Relaxed surfaces of Rb3CaIO6 (R-3c)

Miller indices refer to the conventional cell with roughly a = 10.9 Å, c = 11.9 Å. A slab's termination, or an adsorbate's site, needn't be the most stable one. Unless it was free, the lattice is the bulk crystal's, which may come from another functional.

A (11-20) slab (4 Ca, 4 I, 24 O and 12 Rb atoms), relaxed in r2SCAN:
44
Lattice="7.4087 0 0 -1.1315 10.0057 0 0 0 25.162" pbc="T T F"
Rb 0.733 0.779 8.116
Rb 2.406 4.224 8.116
O -0.047 6.003 8.333
O 2.054 9.005 8.333
Rb 4.708 7.504 8.377
O 3.225 1.663 9.028
O -0.086 3.34 9.028
O 5.502 0.232 9.189
O 5.045 4.77 9.189
I 3.718 0.002 9.833
Ca 5.274 2.501 9.785
I 6.83 5.001 9.833
Ca 1.004 7.504 9.803
O 1.198 5.241 10.52
O 0.809 9.767 10.52
O 6.373 6.652 10.686
O 3.043 8.356 10.686
O 4.242 1.017 11.359
O 6.306 3.986 11.359
Rb 1.569 2.501 11.546
Rb 3.817 5.747 11.819
Rb 5.599 9.262 11.819
Rb 0.113 5.747 13.343
Rb 1.895 9.262 13.343
Rb 5.274 2.501 13.616
O 0.537 1.017 13.803
O 2.601 3.986 13.803
O 2.668 6.652 14.476
O -0.661 8.356 14.476
O 4.903 5.241 14.642
O 4.513 9.767 14.642
I 0.013 0.002 15.329
I 3.125 5.001 15.329
Ca 1.569 2.501 15.377
Ca 4.708 7.504 15.359
O 1.798 0.232 15.973
O 1.341 4.77 15.973
O 6.929 1.663 16.134
O 3.618 3.34 16.134
O 3.657 6.003 16.829
Rb 1.004 7.504 16.785
O 5.759 9.005 16.829
Rb 4.437 0.779 17.046
Rb 6.11 4.224 17.046

A (11-23) slab (8 Ca, 8 I, 48 O and 24 Rb atoms), relaxed in r2SCAN with the first 30 atoms held:
88
Lattice="7.4087 0 0 0.5657 17.0554 0 0 0 28.6541" pbc="T T F"
Ca 4.142 1.527 12.261
O 2.057 14.406 12.523
O 0.805 12.086 12.633
O 5.816 6.161 12.781
O 6.793 8.609 12.89
I 2.573 12.653 13.058
O 5.761 16.697 13.226
O 6.173 2.09 13.336
O 4.341 13.22 13.483
O 3.089 10.9 13.593
Ca 0.438 6.723 13.855
Rb 4.142 8.261 14.327
Rb 6.95 14.265 14.327
O 2.469 5.655 14.43
Rb 1.335 2.84 14.506
O 3.944 1.501 14.618
O 0.071 0.086 14.687
I 5.711 0.794 14.652
Rb 3.245 15.803 14.799
O 2.111 12.988 14.875
Rb 5.039 4.377 14.978
Rb 0.438 10.382 14.978
Ca 4.142 11.919 15.45
O 1.491 7.743 15.712
O 0.239 5.423 15.821
O 5.816 16.553 15.969
O 6.228 1.945 16.079
I 2.007 5.99 16.247
O 5.195 10.034 16.415
O 6.173 12.482 16.524
O 3.189 1.938 8.141
Rb 4.532 4.382 8.144
Rb 2.638 16.309 8.111
O 5.052 14.871 8.243
Rb 3.419 11.848 8.262
I 6.79 14.123 8.306
O 1.275 13.506 8.407
O 2.975 9.047 8.556
Rb 1.178 6.95 8.744
Rb 5.619 0.736 8.764
Ca 4.785 8.323 9.106
O 2.128 4.076 9.443
O 0.833 1.659 9.507
O 6.319 12.793 9.519
O 7.313 15.337 9.646
I 2.551 2.292 9.855
O 5.773 6.32 9.997
O 6.799 8.752 10.189
O 3.12 0.51 10.447
O 4.372 2.848 10.379
Ca 1.027 13.379 10.635
Rb 7.02 3.86 11.041
Rb 4.636 14.955 11.106
Rb 1.931 9.541 11.166
O 3.04 12.322 11.254
O 4.538 8.167 11.436
O 0.642 6.728 11.523
I 6.29 7.451 11.461
Rb 3.268 5.366 11.645
O 2.12 2.586 11.738
Rb 5.614 11.03 11.699
Rb 0.495 0.038 11.783
O 3.785 6.554 16.72
O 2.501 4.243 16.78
Ca 7.181 0.104 17.037
Rb 3.498 1.637 17.357
Rb 6.422 7.577 17.414
O 2.443 16.083 17.593
I 5.674 11.2 17.819
O 3.933 11.88 17.817
Rb 1.353 13.254 17.771
Rb 2.747 9.091 17.851
O 7.481 10.461 17.973
Rb 7.325 3.735 18.143
O 1.541 6.341 18.07
Ca 3.561 5.151 18.633
Rb 5.059 14.752 18.653
O 4.733 3.365 18.907
O 0.831 1.136 19.04
O 7.618 15.96 19.114
O 5.253 9.866 19.162
O 6.23 12.316 19.275
I 2.03 16.441 19.353
O 3.08 0.067 19.901
O 5.223 4.4 19.883
Ca 7.044 10.558 20.156
O 2.354 14.845 20.158
Rb 5.448 1.451 20.578

A (21-34) slab (10 Ca, 10 I, 60 O and 30 Rb atoms), relaxed in r2SCAN:
110
Lattice="7.4087 0 0 1.1315 23.9323 0 0 0 27.2694" pbc="T T F"
Rb 1.688 23.06 8.404
O 6.995 8.915 8.517
Rb 2.14 19.151 8.511
O 1.927 14.468 8.63
O 4.01 21.929 8.733
O 3.195 16.73 8.935
Rb 3.728 0.711 9.007
Ca 1.662 8.712 9.006
O 7.573 10.211 9.031
O 1.299 1.997 9.063
I 6.843 2.745 9.059
O 5.068 3.368 9.126
Rb 2.697 4.799 9.244
Ca 5.695 20.805 9.171
I 3.474 14.976 9.423
O 3.654 7.514 9.497
Rb 5.018 10.452 9.55
O 3.985 13.169 9.587
O 5.283 15.365 9.706
Rb 6.197 6.576 9.772
O 6.913 18.876 9.778
O 6.407 1.215 10.043
O 7.836 21.302 10.173
Rb 1.261 12.243 10.407
Rb 7.799 16.239 10.366
O 7.376 3.777 10.517
O 1.423 7.111 10.784
O 2.658 9.448 11.003
O 3.054 15.1 11.211
Ca 1.062 1.758 11.331
I 3.165 7.662 11.322
O 1.798 19.144 11.254
I 7.432 19.811 11.336
Rb 4.428 17.753 11.355
O 5.658 20.507 11.444
Ca 5.184 13.793 11.496
Rb 3.081 21.767 11.525
O 3.695 5.848 11.681
O 3.067 0.659 11.798
O 4.918 8.176 11.846
Rb 4.715 3.283 12.088
O 6.225 11.82 12.072
Rb 6.726 23.236 12.162
Rb 7.5 9.297 12.484
O 7.233 14.219 12.527
O 6.988 18.358 12.463
O 7.956 20.771 12.895
Rb 0.964 5.32 12.955
O 0.816 0.241 13.11
O 2.649 7.765 13.155
O 2.052 2.554 13.307
Rb 3.859 10.657 13.368
O 1.193 12.015 13.44
I 2.573 0.754 13.635
I 6.843 12.72 13.635
Ca 1.581 18.71 13.607
Ca 4.696 6.731 13.662
O 5.084 13.426 13.829
Rb 2.418 14.783 13.902
O 4.226 22.886 13.962
O 3.628 17.675 14.114
O 4.33 1.267 14.159
Rb 5.313 20.12 14.315
O 5.73 4.67 14.374
O 6.453 11.222 14.742
O 6.698 7.083 14.807
Rb 6.186 16.144 14.786
Rb 6.96 2.205 15.108
O 7.461 13.62 15.198
Rb 1.563 22.158 15.181
O 1.359 17.264 15.423
O 2.079 0.849 15.471
O 2.582 19.592 15.588
Rb 3.196 3.673 15.744
O 0.619 4.934 15.825
Ca 1.093 11.647 15.773
I 6.254 5.629 15.934
Rb 1.849 7.687 15.914
I 3.112 17.778 15.948
Ca 5.215 23.683 15.938
O 4.479 6.297 16.015
O 3.223 10.341 16.058
O 3.619 15.992 16.267
O 4.854 18.33 16.485
O 6.31 21.664 16.753
Rb 5.887 9.201 16.904
Rb 5.016 13.198 16.862
O 5.85 4.138 17.096
O 6.148 0.293 17.226
O 6.773 6.564 17.491
Rb 7.489 18.865 17.498
O 0.994 10.075 17.563
O 2.292 12.271 17.683
Rb 1.259 14.989 17.72
I 2.803 10.464 17.846
O 2.623 17.926 17.773
Rb 3.58 20.642 18.025
Ca 0.582 4.635 18.098
O 1.209 22.072 18.143
O 6.113 15.229 18.239
I 6.843 22.695 18.211
O 4.978 23.443 18.207
Rb 1.417 0.798 18.262
O 3.082 8.711 18.334
Ca 4.615 16.728 18.263
O 2.267 3.512 18.537
O 4.35 10.972 18.639
Rb 4.137 6.289 18.759
O 6.691 16.525 18.753
Rb 4.589 2.381 18.866

A (11-23) slab (8 Ca, 8 I, 48 O and 24 Rb atoms), relaxed in r2SCAN with the first 32 atoms held:
88
Lattice="7.4087 0 0 0.5657 17.0554 0 0 0 28.5775" pbc="T T F"
Ca 4.142 1.527 12.082
O 2.057 14.406 12.344
O 0.805 12.086 12.454
O 5.816 6.161 12.602
O 6.793 8.609 12.711
I 2.573 12.653 12.879
O 5.761 16.697 13.047
O 6.173 2.09 13.157
O 4.341 13.22 13.304
O 3.089 10.9 13.414
Ca 0.438 6.723 13.676
Rb 4.142 8.261 14.148
Rb 6.95 14.265 14.148
Rb 1.335 2.84 14.327
O 2.469 5.655 14.25
O 3.944 1.501 14.439
O 0.071 0.086 14.508
I 5.711 0.794 14.473
Rb 3.245 15.803 14.62
O 2.111 12.988 14.696
Rb 5.039 4.377 14.799
Rb 0.438 10.382 14.799
Ca 4.142 11.919 15.27
O 1.491 7.743 15.533
O 0.239 5.423 15.642
O 5.816 16.553 15.79
O 6.228 1.945 15.9
I 2.007 5.99 16.068
O 5.195 10.034 16.236
O 6.173 12.482 16.345
O 3.775 6.556 16.493
O 2.523 4.236 16.602
Rb 2.571 16.046 8.041
I 6.786 14.195 8.135
O 5.114 15.095 8.058
Rb 3.379 11.748 8.168
O 1.237 13.494 8.238
O 2.977 9.065 8.4
Rb 1.141 6.998 8.512
Rb 5.628 0.805 8.556
Ca 4.762 8.216 8.913
O 0.841 1.555 9.192
O 1.976 4.026 9.215
O 6.238 12.922 9.365
O 7.382 15.414 9.441
I 2.449 2.332 9.775
O 5.795 6.326 9.852
O 6.77 8.769 9.994
O 4.28 2.854 10.131
O 3.132 0.521 10.166
Ca 0.995 13.343 10.49
Rb 6.856 3.964 10.775
Rb 4.658 14.898 10.992
Rb 1.927 9.512 11.059
O 3.027 12.34 11.053
O 4.528 8.164 11.248
O 0.653 6.743 11.327
I 6.292 7.464 11.287
Rb 3.274 5.492 11.398
O 2.014 2.536 11.566
Rb 5.584 10.988 11.579
Rb 1.012 17.011 11.671
Ca 7.196 0.099 16.882
Rb 3.493 1.67 17.192
Rb 6.451 7.688 17.316
O 2.495 16.099 17.328
O 3.947 11.922 17.629
O 7.461 10.465 17.689
I 5.702 11.176 17.665
Rb 1.33 13.079 17.676
O 1.546 6.294 17.884
Rb 7.379 3.772 18.008
Rb 2.659 9.156 18.055
Rb 5.178 14.721 18.218
Ca 3.589 5.221 18.44
O 4.742 3.382 18.709
O 0.888 1.086 18.827
O 7.73 15.887 18.924
O 5.241 9.882 18.962
O 6.226 12.327 19.085
I 2.128 16.394 19.105
O 3.155 0.053 19.662
O 5.219 4.355 19.709
O 2.529 14.784 19.852
Ca 7.266 10.477 20.06
Rb 5.443 1.497 20.458
O 1.82 10.283 20.508
Rb 3.64 12.084 20.541

A (01-12) slab (6 Ca, 6 I, 36 O and 18 Rb atoms), relaxed in r2SCAN with the first 28 atoms held:
66
Lattice="7.4087 0 0 0 10.8701 0 0 0 30.9085" pbc="T T F"
O 6.173 6.288 12.339
O 2.469 10.017 12.339
O 1.491 1.519 12.953
O 5.195 3.916 12.953
Rb 1.335 7.349 13.238
Rb 5.039 8.957 13.238
O 3.944 6.101 13.738
O 0.239 10.204 13.738
I 2.007 0 13.978
I 5.711 5.435 13.978
O 3.775 0.666 14.219
O 0.071 4.769 14.219
Rb 6.384 1.913 14.719
Rb 2.68 3.522 14.719
O 6.228 6.955 15.004
O 2.523 9.351 15.004
O 1.546 0.853 15.617
O 5.25 4.582 15.617
Ca 3.576 0 16.48
Ca 7.281 5.435 16.48
Rb 3.576 7.043 16.48
Rb 7.281 9.262 16.48
O 5.607 0.853 17.342
O 1.903 4.582 17.342
O 0.925 6.955 17.956
O 4.629 9.351 17.956
Rb 0.769 1.913 18.241
Rb 4.473 3.522 18.241
O 1.945 6.958 8.022
Rb 5.644 3.769 8.328
Rb 2.028 1.909 8.355
O 4.527 0.825 8.728
O 0.83 4.58 8.785
I 6.265 0.118 8.977
I 2.488 5.489 9
O 4.335 6.185 9.249
O 0.704 10.32 9.285
Rb 6.947 7.306 9.488
Rb 3.139 8.997 9.468
O 6.813 1.635 9.922
O 3.203 3.885 9.999
O 5.77 10.002 10.48
O 2.044 6.233 10.664
Rb 4.129 1.652 11.54
Ca 4.152 5.454 11.467
Ca 0.477 10.855 11.482
Rb 0.484 3.851 11.558
O 3.37 0.671 18.715
O 7.095 4.761 18.739
I 1.44 5.448 18.978
I 5.133 10.864 18.985
O 3.203 6.15 19.223
O 6.897 10.171 19.236
Rb 2.127 8.995 19.672
Rb 5.825 7.305 19.805
O 5.66 1.503 19.994
O 2.003 3.961 20.01
O 0.964 6.319 20.599
O 4.633 10.016 20.604
Ca 6.691 0.008 21.472
Ca 2.944 5.524 21.463
Rb 3.189 1.757 21.55
Rb 6.985 3.622 21.559
O 0.765 1.168 22.211
O 5.018 5.492 22.219
O 4.421 4.248 22.487

A (12-32) slab (8 Ca, 8 I, 48 O and 24 Rb atoms), relaxed in r2SCAN:
88
Lattice="10.0695 0 0 -0.8325 13.1284 0 0 0 28.0909" pbc="T T F"
Ca 6.879 3.146 7.996
Rb -0.341 7.312 8.059
O 8.171 5.129 8.222
O 5.066 2.223 8.34
Rb 2.178 2.278 8.381
O 9.179 2.653 8.403
O 0.795 4.812 8.751
Rb 4.553 12.82 8.982
O -0.436 12.15 9.103
O 7.118 11.405 9.331
I 9.232 4.18 9.483
O 7.973 8.958 9.634
O 0.374 9.783 9.646
I 8.734 10.631 9.682
Rb 3.083 8.664 10.109
Rb 6.538 6.427 10.187
O 7.588 3.608 10.266
O 9.299 5.73 10.643
Rb 8.619 0.897 10.654
O 3.778 5.875 10.71
O 0.201 3.277 10.824
Ca 1.518 5.198 10.933
Ca 1.12 11.781 10.856
Rb 4.879 2.983 11.048
O 3.283 0.514 11.053
O 3.318 11.169 11.327
O 8.89 11.011 11.471
O 5.908 0.11 11.748
Rb 6.026 10.358 11.939
Rb 9.491 8.087 12.183
O 2.095 7.111 12.293
O 4.733 7.881 12.279
I 3.381 12.741 12.442
I 3.777 6.241 12.566
O 2.82 4.632 12.848
O 5.463 5.399 12.823
Rb 8.181 4.201 12.997
Rb 1.488 2.039 13.063
O 1.682 12.2 13.115
O 4.262 1.157 13.539
O 8.82 1.214 13.67
O 4.311 11.821 13.827
Ca 6.546 0.639 13.949
Rb 2.643 9.438 13.876
Ca 6.06 7.245 14.142
Rb 9.131 11.574 14.215
O 7.463 9.191 14.264
O 3.787 6.67 14.421
O 8.344 6.727 14.552
Rb 1.05 5.845 15.028
O 0.023 8.812 14.976
Rb 4.426 3.683 15.094
O 9.786 3.252 15.243
O 7.144 2.486 15.268
I 8.83 1.644 15.525
I 8.393 8.272 15.649
O 7.873 0.003 15.812
O 0.443 0.773 15.798
Rb 2.283 12.925 15.908
Rb 5.748 10.654 16.152
O 6.699 7.774 16.343
O 2.884 10.001 16.62
O 8.456 9.843 16.764
Rb 7.727 4.901 17.043
O 9.324 7.37 17.037
Ca 1.02 2.686 17.158
Ca 0.585 9.232 17.235
O 2.337 4.607 17.266
O 8.828 2.009 17.381
O 3.308 2.155 17.448
Rb 3.988 6.987 17.437
O 5.018 4.276 17.825
Rb 6.069 1.457 17.903
Rb 8.692 12.349 17.982
I 3.04 10.381 18.409
O 1.331 11.23 18.445
O 3.801 12.055 18.457
I 3.375 3.704 18.608
O 4.656 9.607 18.76
O 2.141 8.863 18.988
Rb 7.221 8.192 19.109
O 1.742 3.072 19.34
O 3.428 5.231 19.688
Rb 0.359 5.606 19.709
O 7.541 5.661 19.75
O 4.436 2.755 19.869
Rb 2.878 0.572 20.032
Ca 5.728 4.738 20.095

A (21-34) slab (10 Ca, 10 I, 60 O and 30 Rb atoms), relaxed in r2SCAN with the first 41 atoms held:
110
Lattice="7.4087 0 0 1.1315 23.9323 0 0 0 27.167" pbc="T T F"
O 6.327 1.894 11.633
Rb 5.839 17.318 11.6
Rb 6.736 13.383 11.728
O 7.304 4.306 12.068
O 6.947 8.414 12.06
Rb 1.238 23.269 12.4
O 0.516 10.826 12.495
Rb 2.135 19.334 12.528
O 1.937 14.307 12.703
O 3.809 21.93 12.773
O 3.188 16.621 12.904
Rb 3.811 0.798 13.072
O 1.202 2.14 13.14
I 6.843 2.846 13.2
Ca 1.569 8.829 13.2
I 3.704 14.812 13.2
Ca 5.839 20.795 13.2
O 5.075 3.552 13.26
Rb 2.466 4.893 13.328
O 4.221 13.003 13.496
O 3.6 7.693 13.627
O 5.472 15.317 13.697
Rb 5.274 10.29 13.872
O 6.892 18.798 13.905
Rb 6.171 6.354 14
O 6.381 1.385 14.332
O 7.87 21.209 14.34
Rb 8.081 16.241 14.672
O 7.359 3.797 14.767
Rb 1.569 12.305 14.8
O 1.371 7.278 14.975
O 3.243 14.901 15.046
O 2.622 9.592 15.176
Rb 4.377 17.701 15.345
O 1.768 19.043 15.412
Ca 1.004 1.8 15.472
I 3.139 7.783 15.472
Ca 5.274 13.766 15.472
I 7.409 19.749 15.472
O 5.641 20.455 15.533
Rb 3.032 21.797 15.6
Rb 2.281 9.7 8.096
O 1.955 4.421 8.198
O 8.198 23.034 8.224
O 4.113 11.868 8.294
O 3.158 6.744 8.418
Rb 4.604 14.674 8.374
Ca 2.737 22.826 8.631
Ca 5.91 10.978 8.682
O 2.409 16.284 8.708
I 7.909 16.882 8.697
O 6.131 17.528 8.737
Rb 3.777 18.89 8.802
I 3.517 5.017 8.906
O 4.112 3.22 9.044
O 4.751 21.704 9.104
Rb 5.122 0.487 9.187
O 5.316 5.469 9.186
O 6.914 8.97 9.349
Rb 7.293 20.653 9.313
Rb 0.461 6.436 9.71
O 7.486 15.405 9.748
O 7.905 11.352 9.831
Rb 1.477 2.407 10.197
O 1.01 17.952 10.154
O 2.535 21.281 10.436
O 3.732 23.632 10.619
O 3.13 5.083 10.709
Rb 4.396 7.925 10.765
Ca 5.31 3.887 10.922
O 1.781 9.169 10.876
I 7.423 9.882 10.927
Rb 3.049 11.967 10.924
Ca 2.165 15.829 10.888
I 4.277 21.824 10.927
O 5.662 10.593 10.997
O 4.81 20.015 11.265
O 4.177 14.731 11.37
O 6.026 22.358 11.448
O 3.143 0.686 15.825
O 3.638 5.973 15.76
Rb 4.658 3.331 15.989
O 4.913 8.273 16.017
O 6.384 11.794 16.097
Rb 6.912 23.232 16.464
O 6.958 18.27 16.64
O 7.231 14.281 16.808
Rb 7.57 9.181 17.027
O 7.917 20.68 17.047
Rb 1.061 5.286 17.052
O 0.936 0.205 17.285
O 2.669 7.858 17.321
I 2.721 0.711 17.614
O 2.034 2.466 17.588
O 5.859 4.822 17.73
Ca 4.698 6.653 17.723
I 6.774 12.595 17.725
Ca 1.688 18.69 17.658
Rb 3.654 10.638 17.766
O 1.184 12.157 17.771
O 4.988 13.392 17.793
Rb 2.494 14.734 17.774
O 3.46 17.711 18.121
O 4.248 22.925 18.108
O 4.29 1.327 18.325
Rb 5.197 20.173 18.263
Rb 5.708 16.3 18.366
O 6.263 11.184 18.783
O 6.346 5.682 18.86
Rb 6.453 2.869 19.338

A (21-34) slab (10 Ca, 10 I, 60 O and 30 Rb atoms), relaxed in r2SCAN with the first 41 atoms held:
110
Lattice="7.4087 0 0 1.1315 23.9323 0 0 0 27.167" pbc="T T F"
O 6.327 1.894 11.633
Rb 5.839 17.318 11.6
Rb 6.736 13.383 11.728
O 7.304 4.306 12.068
O 6.947 8.414 12.06
Rb 1.238 23.269 12.4
O 0.516 10.826 12.495
Rb 2.135 19.334 12.528
O 1.937 14.307 12.703
O 3.809 21.93 12.773
O 3.188 16.621 12.904
Rb 3.811 0.798 13.072
O 1.202 2.14 13.14
I 6.843 2.846 13.2
Ca 1.569 8.829 13.2
I 3.704 14.812 13.2
Ca 5.839 20.795 13.2
O 5.075 3.552 13.26
Rb 2.466 4.893 13.328
O 4.221 13.003 13.496
O 3.6 7.693 13.627
O 5.472 15.317 13.697
Rb 5.274 10.29 13.872
O 6.892 18.798 13.905
Rb 6.171 6.354 14
O 6.381 1.385 14.332
O 7.87 21.209 14.34
Rb 8.081 16.241 14.672
O 7.359 3.797 14.767
Rb 1.569 12.305 14.8
O 1.371 7.278 14.975
O 3.243 14.901 15.046
O 2.622 9.592 15.176
Rb 4.377 17.701 15.345
O 1.768 19.043 15.412
Ca 1.004 1.8 15.472
I 3.139 7.783 15.472
Ca 5.274 13.766 15.472
I 7.409 19.749 15.472
O 5.641 20.455 15.533
Rb 3.032 21.797 15.6
Rb 2.28 9.698 8.099
O 1.956 4.423 8.199
O 8.191 23.016 8.2
O 4.11 11.868 8.296
O 3.16 6.745 8.417
Rb 4.61 14.681 8.386
Ca 2.737 22.825 8.632
Ca 5.915 10.976 8.683
O 2.414 16.286 8.713
I 7.913 16.882 8.695
O 6.134 17.525 8.731
Rb 3.78 18.886 8.8
I 3.518 5.018 8.905
O 4.111 3.219 9.046
O 4.749 21.706 9.104
Rb 5.122 0.483 9.185
O 5.318 5.467 9.182
O 6.915 8.969 9.349
Rb 7.289 20.645 9.308
Rb 0.462 6.436 9.713
O 7.489 15.402 9.742
O 7.907 11.35 9.83
Rb 1.484 2.414 10.206
O 1.008 17.951 10.154
O 2.532 21.287 10.436
O 3.731 23.634 10.618
O 3.133 5.086 10.709
Rb 4.396 7.926 10.768
Ca 5.311 3.888 10.922
O 1.782 9.168 10.876
I 7.424 9.882 10.928
Rb 3.048 11.97 10.929
Ca 2.164 15.83 10.892
I 4.276 21.825 10.927
O 5.663 10.594 10.994
O 4.808 20.017 11.263
O 4.176 14.732 11.367
O 6.025 22.36 11.445
O 3.135 0.686 15.823
O 3.639 5.97 15.759
Rb 4.652 3.332 15.989
O 4.915 8.269 16.014
O 6.377 11.799 16.101
Rb 6.91 23.222 16.465
O 6.957 18.272 16.638
O 7.231 14.289 16.785
Rb 1.068 5.295 17.048
Rb 7.579 9.213 17.032
O 7.919 20.682 17.045
O 0.932 0.215 17.297
O 2.672 7.854 17.321
I 2.721 0.715 17.614
O 2.035 2.471 17.588
O 5.861 4.818 17.734
Ca 4.703 6.657 17.72
O 1.184 12.142 17.746
I 6.773 12.603 17.732
Ca 1.686 18.688 17.659
Rb 3.658 10.654 17.759
O 4.975 13.401 17.781
Rb 2.485 14.713 17.77
O 3.471 17.736 18.121
O 4.246 22.93 18.109
O 4.293 1.332 18.318
Rb 5.193 20.154 18.265
Rb 5.701 16.28 18.358
O 6.259 11.177 18.777
O 6.35 5.67 18.858
Rb 6.518 2.818 19.284

A (12-32) slab (8 Ca, 8 I, 48 O and 24 Rb atoms), relaxed in r2SCAN with the first 33 atoms held:
88
Lattice="10.0695 0 0 -0.8325 13.1284 0 0 0 27.6933" pbc="T T F"
I 8.821 1.692 11.703
I 8.404 8.256 11.703
O 7.86 0.082 12.035
O 0.432 0.832 11.954
Rb 2.294 12.815 12.154
Rb 5.679 10.62 12.325
O 6.724 7.704 12.409
O 8.445 9.808 12.806
O 2.913 9.872 12.9
Rb 7.745 4.919 13.056
O 9.366 7.35 13.075
Ca 1.06 2.724 13.227
Ca 0.644 9.288 13.227
O 2.409 4.662 13.379
Rb 4.03 7.093 13.398
O 8.861 2.14 13.554
O 3.33 2.204 13.648
O 5.05 4.308 14.045
Rb 6.095 1.393 14.129
Rb 8.648 12.326 14.3
O 3.915 11.931 14.419
O 1.273 11.18 14.5
I 3.37 3.756 14.751
I 2.953 10.32 14.751
O 4.634 9.46 15.002
O 1.992 8.71 15.083
Rb 7.328 8.315 15.202
Rb 0.644 6.12 15.373
O 1.689 3.204 15.457
O 3.41 5.308 15.854
O 7.948 5.372 15.948
Rb 2.71 0.419 16.104
O 4.331 2.85 16.123
Rb 5.923 10.224 8.048
O 5.186 12.962 8.002
Rb -0.399 7.978 8.382
O 2.044 7.066 8.525
O 4.668 7.843 8.455
I 3.37 12.652 8.687
I 3.675 6.184 8.844
O 5.437 5.346 9.024
O 2.796 4.557 9.132
Rb 7.933 4.111 9.214
Rb 1.516 2.024 9.309
O 1.66 12.164 9.393
O 4.288 1.095 9.686
O 8.835 1.254 9.85
Ca 6.626 0.609 10.033
O 4.249 11.622 9.989
Rb 2.625 9.347 10.14
Ca 6.068 7.224 10.201
O 7.468 9.165 10.284
Rb 9.144 11.65 10.427
O 8.365 6.704 10.573
O 3.774 6.648 10.651
O 0.011 8.802 10.979
Rb 1.036 5.81 11.17
Rb 4.473 3.634 11.277
O 7.139 2.535 11.397
O 9.771 3.31 11.354
Ca 5.693 4.805 16.316
Ca 5.264 11.376 16.26
O 7.402 0.17 16.421
Rb 9.03 2.621 16.582
O 2.992 10.761 16.596
O 7.489 10.829 16.631
O 9.221 12.92 17.04
Rb 0.187 10.032 17.131
Rb 3.678 7.804 17.283
O 8.969 7.473 17.411
O 6.324 6.744 17.478
I 7.989 5.853 17.811
I 7.551 12.365 17.784
O 9.725 5.044 18.035
O 7.049 4.249 18.114
Rb 2.306 3.517 18.195
O 5.859 11.798 18.479
Rb 5.863 1.718 18.651
O 8.456 0.771 18.866
O 2.648 0.725 18.974
Rb 7.011 9.045 19.137
O 8.549 11.408 19.076
O 1.641 8.631 19.157
Ca 0.631 0.205 19.27
Ca 0.174 6.911 19.299
Rb 3.16 11.437 19.325
O 8.038 6.397 19.602
O 2.304 7.511 19.712

A (22-43) slab (10 Ca, 10 I, 60 O and 30 Rb atoms), relaxed in r2SCAN with the first 44 atoms held:
110
Lattice="10.0695 0 0 4.2022 17.8901 0 0 0 26.9521" pbc="T T F"
I 3.37 11.012 11.407
Ca 6.095 5.301 11.967
O 11.759 10.348 12.009
O 3.826 4.671 12.189
Rb 2.71 7.493 12.172
O 8.364 4.717 12.293
O 7.14 0.481 12.425
Rb 4.446 1.644 12.423
O 7.443 7.185 12.446
Rb 10.714 13.235 12.423
O 9.782 1.234 12.473
I 13.023 17.481 12.526
Rb 1.06 3.836 12.628
O 4.331 9.886 12.605
Rb 7.328 15.427 12.628
O 12.062 15.837 12.578
O 4.634 16.59 12.627
O 3.41 12.354 12.759
Rb 9.064 9.578 12.88
O 7.948 12.4 12.862
O 10.085 6.723 13.043
Ca 5.679 11.77 13.085
I 8.404 6.059 13.644
Ca 1.06 0.348 14.203
O 6.724 5.394 14.245
Rb 7.745 2.54 14.408
O 13.063 17.607 14.426
O 7.532 17.654 14.529
O 2.409 2.231 14.683
Rb 5.679 8.282 14.66
O 6.308 13.417 14.661
O 8.949 14.17 14.709
Rb 3.613 14.58 14.66
O 9.366 4.932 14.842
O 7.027 10.884 14.815
I 7.988 12.527 14.762
Rb 12.363 10.474 14.865
O 9.669 11.637 14.863
Rb 10.297 16.772 14.865
O 8.445 7.4 14.995
Rb 4.03 4.624 15.116
O 2.913 7.447 15.099
O 5.05 1.77 15.279
Ca 10.714 6.816 15.321
Rb 6.755 5.321 8.067
O 7.074 10.384 8.117
Rb 4.658 11.343 8.093
O 7.354 17.216 8.124
I 8.727 9.458 8.194
O 9.731 11.208 8.168
Rb 10.833 13.612 8.169
Rb 3.009 7.464 8.302
O 7.85 7.787 8.255
O 10.527 8.596 8.264
Rb 4.717 1.677 8.367
O 3.775 4.507 8.353
O 9.883 16.507 8.43
O 9.771 2.68 8.455
Ca 1.439 3.962 8.575
O 9.324 4.093 8.613
I 8.265 16.157 9.284
O 6.796 15.108 9.597
Ca 11.103 10.247 9.734
Rb 1.157 0.503 9.94
O 3.346 9.688 10.027
Rb 7.738 12.352 10.048
O 8.839 9.593 10.069
O 2.808 2.945 10.239
O 2.136 5.502 10.171
O 4.776 6.205 10.227
O 12.503 12.163 10.17
O 5.466 3.653 10.333
I 3.796 4.574 10.269
Rb 9.517 6.588 10.253
O 9.296 14.877 10.269
Rb 6.114 8.727 10.468
Rb 8.106 2.531 10.573
O 12.97 17.325 10.621
O 8.427 17.377 10.644
O 5.05 11.691 10.793
Rb 4.103 14.549 10.769
Ca 10.789 16.714 10.822
I 3.366 1.103 15.902
O 1.669 0.44 16.46
O 7.988 12.634 16.645
Ca 10.204 13.234 16.607
O 12.765 12.673 16.67
O 11.356 8.523 16.831
Rb 6.919 15.526 16.83
Rb 8.706 9.541 16.856
O 1.93 5.936 16.984
I 2.918 7.535 17.013
O 3.956 9.178 17.005
O 8.557 17.847 17.029
Rb 7.405 5.572 17.115
O 4.584 6.616 17.073
Rb 5.376 11.756 17.059
O 11.624 15.131 17.065
O 3.431 2.446 17.206
Rb 0.797 3.374 17.152
O 7.754 2.265 17.298
Rb 13.371 17.661 17.343
O 4.241 14.764 17.429
Ca 5.688 1.815 17.516
I 12.694 13.952 18.042
O 7.256 8.07 18.478
O 11.094 12.971 18.634
Ca 5.216 8.03 18.706
O 2.924 7.686 18.884
Rb 11.767 10.212 18.98
